Relaxed structures from a DFT study of the fcc Cu(111) / 7 atomic planes of N-terminated WC-type TaN(0001) / fcc Cu(111) junction

They can include metastable forms and reference structures, such as a clean host or a free molecule. Learned potentials proposed many of the starting structures, and made any amorphous part.

The stack (Cu40N12Ta9), relaxed in r2SCAN under constraints:
61
Lattice="5.0667 0 0 -2.5333 4.3879 0 0 0 42" pbc="T T F"
Cu -0.329 0.797 6.5
Cu 2.204 0.797 6.5
Cu -1.596 2.991 6.5
Cu 0.938 2.991 6.5
Cu 0.938 0.066 8.562
Cu 3.471 0.066 8.562
Cu -0.329 2.26 8.562
Cu 2.204 2.26 8.562
Cu 0.933 1.512 10.619
Cu 3.478 1.518 10.619
Cu -0.328 3.713 10.6
Cu 2.202 3.718 10.62
Cu -0.329 0.776 12.728
Cu 2.22 0.761 12.66
Cu -1.589 2.993 12.662
Cu 0.915 2.965 12.661
Cu 2.202 2.24 14.58
Cu 3.501 0.001 14.785
Cu 0.966 0.093 14.786
Cu -0.385 2.237 14.79
N -0.318 0.789 16.347
N -0.316 3.715 16.34
N 2.218 2.253 16.457
Ta 1.375 0.785 17.601
Ta -1.152 2.253 17.602
Ta 1.375 3.719 17.602
N -0.311 0.789 19.092
N 2.222 2.252 19.098
N -0.312 3.715 19.091
Ta 1.377 0.789 20.511
Ta -1.156 2.252 20.512
Ta 1.377 3.715 20.511
N -0.312 0.79 21.931
N 2.222 2.252 21.93
N -0.311 3.715 21.925
Ta 1.375 0.794 23.421
Ta -1.158 2.248 23.421
Ta 1.381 3.715 23.421
N -0.316 3.715 24.566
N -0.316 0.79 24.683
N 2.215 2.252 24.675
Cu 0.969 1.466 26.238
Cu 3.501 1.558 26.237
Cu 2.15 3.702 26.232
Cu -0.33 3.705 26.443
Cu 2.206 2.241 28.294
Cu 0.917 0.042 28.362
Cu 3.48 0.07 28.36
Cu -0.311 2.226 28.363
Cu -0.326 0.791 30.423
Cu 2.204 0.796 30.402
Cu -1.598 2.978 30.404
Cu 0.947 2.984 30.403
Cu 0.941 1.532 32.461
Cu 3.474 1.532 32.461
Cu -0.326 3.726 32.461
Cu 2.207 3.726 32.461
Cu 0.941 0.069 34.522
Cu 3.474 0.069 34.522
Cu -0.326 2.263 34.522
Cu 2.207 2.263 34.522

The stack (Cu40N12Ta9), relaxed in r2SCAN under constraints:
61
Lattice="5.0667 0 0 -2.5333 4.3879 0 0 0 42" pbc="T T F"
Cu 0 1.463 6.5
Cu 2.533 1.463 6.5
Cu -1.267 3.657 6.5
Cu 1.267 3.657 6.5
Cu 1.267 0.731 8.562
Cu 3.8 0.731 8.562
Cu 0 2.925 8.562
Cu 2.533 2.925 8.562
Cu 1.266 2.184 10.599
Cu 3.796 2.19 10.62
Cu -2.527 4.377 10.619
Cu -0.005 4.372 10.619
Cu 2.51 1.437 12.661
Cu 0.005 1.464 12.662
Cu -1.268 3.636 12.728
Cu 1.281 3.62 12.659
Cu 3.796 0.709 14.579
Cu 1.21 0.708 14.791
Cu 2.564 2.859 14.785
Cu 0.027 2.951 14.785
N 1.272 2.179 16.34
N -1.262 3.64 16.347
N 3.806 0.716 16.456
Ta 0.437 0.716 17.602
Ta 2.964 2.182 17.601
Ta 0.43 3.636 17.601
N 3.811 0.715 19.098
N 1.277 2.178 19.091
N -1.256 3.64 19.092
Ta 0.432 0.715 20.511
Ta 2.966 2.178 20.511
Ta 0.432 3.641 20.511
N 3.81 0.716 21.931
N 1.277 2.178 21.929
N -1.256 3.641 21.924
Ta 0.43 0.72 23.42
Ta 2.963 2.174 23.42
Ta 0.436 3.641 23.419
N -1.261 3.641 24.564
N 3.804 0.716 24.681
N 1.271 2.178 24.674
Cu 0.02 1.398 26.237
Cu 2.551 1.49 26.234
Cu 1.201 3.634 26.231
Cu -1.28 3.637 26.441
Cu 1.258 2.174 28.293
Cu 2.531 0.003 28.358
Cu 3.806 2.158 28.361
Cu 2.502 4.363 28.361
Cu 1.254 0.729 30.401
Cu 3.79 0.724 30.421
Cu -0.003 2.917 30.401
Cu 2.519 2.911 30.402
Cu -0.012 1.467 32.459
Cu 2.521 1.467 32.459
Cu -1.279 3.661 32.459
Cu 1.255 3.661 32.459
Cu 2.521 0.004 34.521
Cu 5.055 0.004 34.521
Cu 1.255 2.198 34.521
Cu 3.788 2.198 34.521

The stack (Cu40N12Ta9), relaxed in r2SCAN under constraints:
61
Lattice="5.0667 0 0 -2.5333 4.3879 0 0 0 42" pbc="T T F"
Cu 0 1.463 6.5
Cu 2.533 1.463 6.5
Cu -1.267 3.657 6.5
Cu 1.267 3.657 6.5
Cu 1.267 0.731 8.562
Cu 3.8 0.731 8.562
Cu 0 2.925 8.562
Cu 2.533 2.925 8.562
Cu -1.26 2.183 10.62
Cu 1.262 2.177 10.619
Cu 0 4.378 10.6
Cu 2.531 4.384 10.62
Cu -0.001 1.442 12.729
Cu 2.548 1.426 12.661
Cu 1.244 3.63 12.66
Cu -1.261 3.659 12.663
Cu 2.528 2.906 14.581
Cu 3.827 0.667 14.784
Cu 1.291 0.76 14.788
Cu -0.059 2.904 14.791
N 0.014 1.448 16.348
N 0.013 4.374 16.34
N 2.548 2.911 16.459
Ta 1.705 1.444 17.602
Ta -0.821 2.911 17.603
Ta 1.705 4.378 17.602
N 0.019 1.448 19.093
N 2.553 2.911 19.098
N 0.019 4.374 19.092
Ta 1.708 1.448 20.511
Ta -0.825 2.911 20.511
Ta 1.708 4.373 20.512
N 0.019 1.448 21.93
N 2.553 2.911 21.925
N 0.019 4.373 21.932
Ta 1.706 1.443 23.421
Ta -0.821 2.911 23.421
Ta 1.705 4.378 23.422
N 2.548 2.911 24.565
N 0.014 1.448 24.676
N 0.014 4.374 24.683
Cu 3.837 0.67 26.238
Cu 1.299 0.762 26.238
Cu -0.051 2.907 26.231
Cu 2.536 2.908 26.443
Cu 0.005 1.448 28.294
Cu 2.554 1.431 28.364
Cu 1.25 3.636 28.362
Cu -1.255 3.664 28.36
Cu 0.003 0.001 30.403
Cu -1.254 2.189 30.404
Cu 1.268 2.183 30.404
Cu 0.006 4.383 30.424
Cu 1.273 0.736 32.462
Cu 3.806 0.736 32.462
Cu 0.006 2.93 32.462
Cu 2.54 2.93 32.462
Cu 0.006 1.468 34.523
Cu 2.54 1.468 34.523
Cu -1.26 3.662 34.523
Cu 1.273 3.662 34.523

The stack (Cu40N12Ta9), relaxed in r2SCAN under constraints:
61
Lattice="5.0667 0 0 -2.5333 4.3879 0 0 0 42" pbc="T T F"
Cu 0 1.463 6.5
Cu 2.533 1.463 6.5
Cu -1.267 3.657 6.5
Cu 1.267 3.657 6.5
Cu 1.267 0.731 8.562
Cu 3.8 0.731 8.562
Cu 0 2.925 8.562
Cu 2.533 2.925 8.562
Cu 1.266 2.183 10.6
Cu 3.796 2.189 10.621
Cu -0.005 4.371 10.619
Cu 2.539 4.376 10.62
Cu 2.509 1.435 12.661
Cu 0.004 1.462 12.664
Cu -1.269 3.634 12.729
Cu 1.28 3.618 12.66
Cu 3.793 0.707 14.581
Cu 1.207 0.706 14.791
Cu 0.024 2.949 14.786
Cu 2.561 2.857 14.786
N 1.266 2.17 16.341
N -1.267 3.631 16.349
N 3.801 0.706 16.458
Ta 0.432 0.707 17.603
Ta 2.958 2.173 17.602
Ta 0.425 3.627 17.603
N 3.806 0.706 19.099
N 1.272 2.169 19.092
N -1.261 3.631 19.093
Ta 0.427 0.706 20.512
Ta 2.961 2.168 20.512
Ta 0.428 3.632 20.512
N 3.806 0.707 21.925
N 1.272 2.169 21.932
N -1.261 3.631 21.931
Ta 0.432 0.707 23.42
Ta 2.958 2.173 23.422
Ta 0.425 3.627 23.421
N 3.801 0.706 24.566
N 1.266 2.169 24.683
N -1.267 3.631 24.675
Cu 1.195 0.701 26.232
Cu 0.011 2.944 26.238
Cu 2.547 2.851 26.238
Cu 3.781 0.702 26.442
Cu -1.284 3.628 28.295
Cu 2.495 1.429 28.362
Cu -0.01 1.456 28.361
Cu 1.266 3.612 28.363
Cu 1.251 2.176 30.423
Cu 3.781 2.182 30.403
Cu -0.021 4.364 30.404
Cu 2.523 4.37 30.404
Cu 1.25 0.724 32.462
Cu 3.783 0.724 32.462
Cu -0.017 2.918 32.462
Cu 2.517 2.918 32.462
Cu -0.017 1.455 34.524
Cu 2.517 1.455 34.524
Cu -1.283 3.649 34.524
Cu 1.25 3.649 34.524

The stack (Cu40N12Ta9), relaxed in r2SCAN under constraints:
61
Lattice="5.0667 0 0 -2.5333 4.3879 0 0 0 42" pbc="T T F"
Cu 0 1.463 6.5
Cu 2.533 1.463 6.5
Cu -1.267 3.657 6.5
Cu 1.267 3.657 6.5
Cu 1.267 0.731 8.562
Cu 3.8 0.731 8.562
Cu 0 2.925 8.562
Cu 2.533 2.925 8.562
Cu 1.265 2.188 10.615
Cu 3.801 2.182 10.612
Cu 0.005 4.376 10.614
Cu 2.53 4.372 10.614
Cu 0.007 1.419 12.665
Cu 2.515 1.444 12.665
Cu -1.252 3.647 12.664
Cu 1.267 3.634 12.728
Cu 3.801 2.171 14.588
Cu 2.567 0.021 14.794
Cu 1.215 2.172 14.794
Cu 2.563 4.317 14.792
N 1.285 0.707 16.344
N 1.285 3.633 16.352
N -1.246 2.17 16.463
Ta 2.977 0.703 17.607
Ta 0.451 2.17 17.608
Ta -2.089 3.638 17.607
N 1.291 0.707 19.096
N -1.242 2.17 19.103
N 1.291 3.633 19.097
Ta 2.98 0.708 20.516
Ta 0.446 2.17 20.516
Ta -2.087 3.632 20.516
N 1.291 0.707 21.936
N -1.242 2.17 21.929
N 1.291 3.633 21.935
Ta 2.977 0.703 23.425
Ta 0.451 2.17 23.424
Ta -2.09 3.638 23.425
N -1.247 2.17 24.569
N 1.285 0.707 24.688
N 1.285 3.633 24.68
Cu 2.564 0.022 26.241
Cu 1.211 2.173 26.236
Cu 2.561 4.318 26.238
Cu 3.797 2.171 26.444
Cu 1.268 3.634 28.304
Cu 0.008 1.42 28.366
Cu 2.516 1.444 28.368
Cu -1.252 3.648 28.368
Cu 1.265 2.189 30.417
Cu 3.801 2.183 30.42
Cu 0.005 4.377 30.418
Cu 2.53 4.372 30.418
Cu 1.266 0.732 32.47
Cu 3.799 0.732 32.47
Cu -0.001 2.926 32.47
Cu 2.532 2.926 32.47
Cu -0.001 1.463 34.532
Cu 2.532 1.463 34.532
Cu -1.268 3.657 34.532
Cu 1.266 3.657 34.532

The stack (Cu40N12Ta9), relaxed in r2SCAN under constraints:
61
Lattice="5.0667 0 0 -2.5333 4.3879 0 0 0 42" pbc="T T F"
Cu 0.472 0.891 6.5
Cu 3.005 0.891 6.5
Cu -0.795 3.085 6.5
Cu 1.738 3.085 6.5
Cu 1.738 0.16 8.562
Cu 4.272 0.16 8.562
Cu 0.472 2.354 8.562
Cu 3.005 2.354 8.562
Cu -0.79 1.61 10.614
Cu 1.735 1.606 10.614
Cu -2.063 3.81 10.616
Cu 0.473 3.804 10.612
Cu 0.472 0.867 12.728
Cu 3.02 0.88 12.664
Cu 1.746 3.041 12.667
Cu -0.813 3.065 12.665
Cu 0.471 3.792 14.589
Cu -0.763 1.643 14.792
Cu 1.767 1.551 14.793
Cu -2.115 3.795 14.798
N 3.022 2.323 16.346
N 0.489 0.861 16.354
N 0.49 3.786 16.463
Ta 2.181 0.865 17.608
Ta -0.353 2.319 17.608
Ta 2.187 3.785 17.609
N 0.495 0.861 19.098
N 3.028 2.323 19.097
N 0.495 3.786 19.104
Ta 2.183 0.86 20.517
Ta -0.35 2.323 20.517
Ta 2.183 3.786 20.517
N 0.495 0.861 21.93
N 3.028 2.323 21.936
N 0.495 3.786 21.937
Ta 2.187 0.86 23.426
Ta -0.352 2.328 23.427
Ta 2.181 3.782 23.427
N 0.49 0.86 24.571
N 3.022 2.324 24.681
N 0.489 3.786 24.689
Cu 2.953 0.873 26.237
Cu -0.764 3.017 26.242
Cu 1.771 3.108 26.242
Cu 0.472 0.869 26.446
Cu 3.008 2.333 28.306
Cu 1.748 0.119 28.368
Cu 4.255 0.142 28.369
Cu 0.488 2.346 28.37
Cu 0.475 0.882 30.423
Cu 3.006 0.888 30.419
Cu -0.796 3.072 30.42
Cu 1.746 3.076 30.42
Cu -0.793 1.626 32.473
Cu 1.741 1.626 32.473
Cu -2.059 3.82 32.473
Cu 0.474 3.82 32.473
Cu 1.741 0.163 34.535
Cu 4.274 0.163 34.535
Cu 0.474 2.357 34.535
Cu 3.007 2.357 34.535

The stack (Cu39N12Ta9), relaxed in r2SCAN under constraints:
60
Lattice="5.0667 0 0 -2.5333 4.3879 0 0 0 42" pbc="T T F"
Cu 0 1.463 6.5
Cu 2.533 1.463 6.5
Cu -1.267 3.657 6.5
Cu 1.267 3.657 6.5
Cu 1.267 0.731 8.562
Cu 3.8 0.731 8.562
Cu 0 2.925 8.562
Cu 2.533 2.925 8.562
Cu 1.261 2.181 10.618
Cu 3.8 2.191 10.618
Cu 0.006 4.376 10.617
Cu 2.533 4.379 10.602
Cu -0.032 1.448 12.684
Cu 2.533 1.444 12.669
Cu 1.279 3.609 12.682
Cu -1.248 3.664 12.681
Cu 3.74 0.608 14.676
Cu 1.207 0.819 14.677
Cu 2.654 2.907 14.67
N 0.83 1.434 16.434
N 3.345 2.905 16.436
N 0.825 4.385 16.433
Ta 4.209 1.453 17.595
Ta 1.657 2.911 17.591
Ta -0.862 4.361 17.595
N 0.823 1.447 19.105
N 3.357 2.908 19.105
N 0.823 4.369 19.105
Ta 4.2 1.445 20.516
Ta 1.668 2.908 20.515
Ta -0.866 4.372 20.516
N 0.822 1.446 21.929
N 3.356 2.908 21.936
N 0.822 4.37 21.935
Ta 4.197 1.446 23.424
Ta 1.669 2.912 23.424
Ta -0.864 4.366 23.424
N 0.827 1.445 24.569
N 3.361 2.908 24.686
N 0.828 4.37 24.679
Cu 3.427 1.444 26.236
Cu 2.074 3.594 26.241
Cu -0.456 3.687 26.241
Cu 0.841 1.444 26.446
Cu 0.838 4.371 28.298
Cu -0.435 2.2 28.364
Cu 2.127 2.172 28.366
Cu -1.711 4.355 28.367
Cu 2.109 0.72 30.408
Cu 4.631 0.725 30.408
Cu 0.84 2.926 30.407
Cu 3.371 2.92 30.427
Cu 0.838 1.468 32.465
Cu 3.371 1.468 32.465
Cu -0.429 3.662 32.465
Cu 2.104 3.662 32.465
Cu 0.838 0.005 34.527
Cu 3.371 0.005 34.527
Cu -0.429 2.199 34.527
Cu 2.104 2.199 34.527

One of the parted halves (Cu20N12Ta9), relaxed in r2SCAN with the first 8 atoms held:
41
Lattice="5.0667 0 0 -2.5333 4.3879 0 0 0 42" pbc="T T F"
Cu 0 1.463 6.5
Cu 2.533 1.463 6.5
Cu -1.267 3.657 6.5
Cu 1.267 3.657 6.5
Cu 1.267 0.731 8.562
Cu 3.8 0.731 8.562
Cu 0 2.925 8.562
Cu 2.533 2.925 8.562
Cu 1.261 2.176 10.619
Cu 3.805 2.181 10.619
Cu -0.001 4.376 10.6
Cu 2.529 4.382 10.62
Cu -0.003 1.438 12.729
Cu 2.546 1.421 12.66
Cu 1.242 3.626 12.661
Cu -1.263 3.654 12.663
Cu 2.527 2.898 14.581
Cu 3.827 0.66 14.786
Cu 1.29 0.752 14.787
Cu -0.06 2.897 14.791
N 0.007 1.435 16.347
N 0.007 4.361 16.34
N 2.541 2.898 16.458
Ta 1.699 1.431 17.604
Ta -0.829 2.898 17.605
Ta 1.699 4.365 17.604
N 0.012 1.435 19.091
N 2.546 2.898 19.097
N 0.012 4.36 19.09
Ta 1.701 1.435 20.511
Ta -0.833 2.897 20.512
Ta 1.701 4.36 20.511
N 0.013 1.435 21.916
N 2.546 2.897 21.915
N 0.012 4.36 21.916
Ta 1.703 1.435 23.481
Ta -0.831 2.897 23.481
Ta 1.703 4.36 23.481
N 0.007 1.434 24.521
N 2.541 2.897 24.52
N 0.007 4.36 24.521

One of the parted halves (Cu20), relaxed in r2SCAN with the first 8 atoms held:
20
Lattice="5.0667 0 0 -2.5333 4.3879 0 0 0 42" pbc="T T F"
Cu 1.273 0.736 32.462
Cu 3.806 0.736 32.462
Cu 0.006 2.93 32.462
Cu 2.54 2.93 32.462
Cu 0.006 1.468 34.523
Cu 2.54 1.468 34.523
Cu -1.26 3.662 34.523
Cu 1.273 3.662 34.523
Cu 1.27 0.733 26.305
Cu 3.803 0.733 26.306
Cu 0.003 2.927 26.306
Cu 2.536 2.927 26.305
Cu 0.004 1.459 28.347
Cu 2.537 1.458 28.347
Cu -1.265 3.652 28.347
Cu 1.27 3.652 28.347
Cu 0.005 0.001 30.405
Cu 2.537 0 30.405
Cu -1.262 2.194 30.405
Cu 1.271 2.195 30.405
